Relaxed point defects in CoSi2 (Fm-3m)

Each is one defect in a periodic cell, named by the atoms that it adds and removes. Nearby atoms may have rearranged, and its site needn't be the most stable one. Unless it was free, the lattice is the bulk crystal's, which may come from another functional.

Se in place of one Co atom (Co19SeSi40), relaxed in r2SCAN:
60
Lattice="-2.6575 5.315 7.9724 7.9724 5.315 2.6575 2.6575 5.315 -7.9724" pbc="T T T"
Si 4.142 6.789 -6.485
Si 6.599 9.302 -3.989
Si 1.329 3.99 -3.948
Si 1.329 6.64 -3.948
Si 3.983 6.642 -3.941
Si 9.142 9.156 -3.83
Co 5.315 7.972 -2.657
Co 7.976 10.63 -2.663
Co 2.651 5.315 -2.649
Si 1.488 9.156 -1.485
Si 6.646 6.642 -1.374
Si 1.329 4.01 -1.316
Si 3.986 3.988 -1.325
Si 1.329 6.62 -1.316
Si 3.986 6.642 -1.325
Si 4.031 9.302 -1.326
Si 6.648 9.302 -1.328
Si 6.648 11.957 -1.328
Se 0 0 0
Co 2.645 2.64 0.002
Co 0 5.315 0
Co 5.321 5.315 0.004
Co 2.645 7.99 0.002
Co 7.975 7.955 0.012
Co 5.323 10.63 0.006
Co 7.975 13.305 0.012
Si 6.487 6.789 1.17
Si 1.316 4.01 1.329
Si 3.948 3.99 1.329
Si 1.316 6.62 1.329
Si 3.948 6.64 1.329
Si 4.024 9.305 1.328
Si 6.656 9.325 1.328
Si 6.656 11.934 1.328
Si 4.024 11.955 1.328
Si 1.485 9.156 1.488
Co -0.002 2.64 2.645
Co -0.002 7.99 2.645
Co 2.649 5.315 2.651
Co 5.327 7.955 2.655
Co 2.652 10.63 2.653
Co 5.327 13.305 2.655
Si 1.325 3.988 3.986
Si 1.325 6.642 3.986
Si 3.941 6.642 3.983
Si 1.326 9.302 4.031
Si 3.987 9.302 3.982
Si 6.643 9.325 3.974
Si 6.643 11.934 3.974
Si 3.987 11.957 3.982
Si 6.485 6.789 4.142
Co -0.004 5.315 5.321
Co 2.657 7.972 5.315
Co 5.321 10.63 5.307
Si -1.17 6.789 6.487
Si 1.374 6.642 6.646
Si 3.989 9.302 6.599
Si 6.643 9.305 6.606
Si 6.643 11.955 6.606
Si 3.83 9.156 9.142

Se in place of one Si atom (Co20SeSi39), relaxed in r2SCAN:
60
Lattice="-2.6575 5.315 7.9724 7.9724 5.315 2.6575 2.6575 5.315 -7.9724" pbc="T T T"
Se 3.986 6.644 -6.644
Si 1.333 6.637 -3.981
Si 6.646 9.304 -3.979
Si 9.308 9.315 -3.973
Si 3.979 6.636 -3.876
Co 2.643 5.297 -2.634
Co 5.326 7.968 -2.649
Co 7.964 10.634 -2.646
Si 1.315 3.972 -1.322
Si 3.978 3.975 -1.304
Si 1.329 6.646 -1.327
Si 3.993 6.632 -1.31
Si 6.644 6.627 -1.329
Si 1.34 9.305 -1.333
Si 3.993 9.299 -1.331
Si 6.644 9.301 -1.329
Si 9.294 9.299 -1.327
Si 6.644 11.976 -1.329
Co 0.015 0.016 0.009
Co 2.649 2.641 0.015
Co 5.319 5.305 0.016
Co 2.664 7.967 -0.008
Co 7.961 7.968 -0.008
Co 5.323 10.634 -0.011
Co 7.989 13.297 -0.004
Si 3.99 3.983 1.34
Si 1.329 4.083 1.329
Si 1.329 6.644 1.329
Si 3.985 6.641 1.329
Si 6.638 6.651 1.333
Si 1.329 9.204 1.329
Si 3.979 9.315 1.315
Si 6.642 9.304 1.322
Si 4.097 11.966 1.336
Si 6.663 11.97 1.322
Co 0.009 2.641 2.642
Co 5.291 7.991 2.643
Co 2.642 10.646 2.649
Co 2.665 5.32 2.664
Co -0.007 7.967 2.665
Co 7.965 10.635 2.651
Co 5.339 13.306 2.672
Si -1.321 3.975 3.962
Si 1.342 3.972 3.979
Si 1.328 6.646 3.985
Si 3.967 6.655 3.993
Si 6.533 6.651 3.979
Si 1.318 9.305 3.99
Si 3.962 9.312 3.978
Si 6.64 9.298 3.975
Si 3.992 11.966 3.982
Si 6.645 11.956 3.986
Co 0.014 5.297 5.291
Co 2.641 7.982 5.319
Co 5.31 10.62 5.299
Si -1.322 6.636 6.533
Si 1.325 6.637 6.638
Si 3.986 9.301 6.644
Si 6.637 11.947 6.625
Si 4.01 9.312 9.309
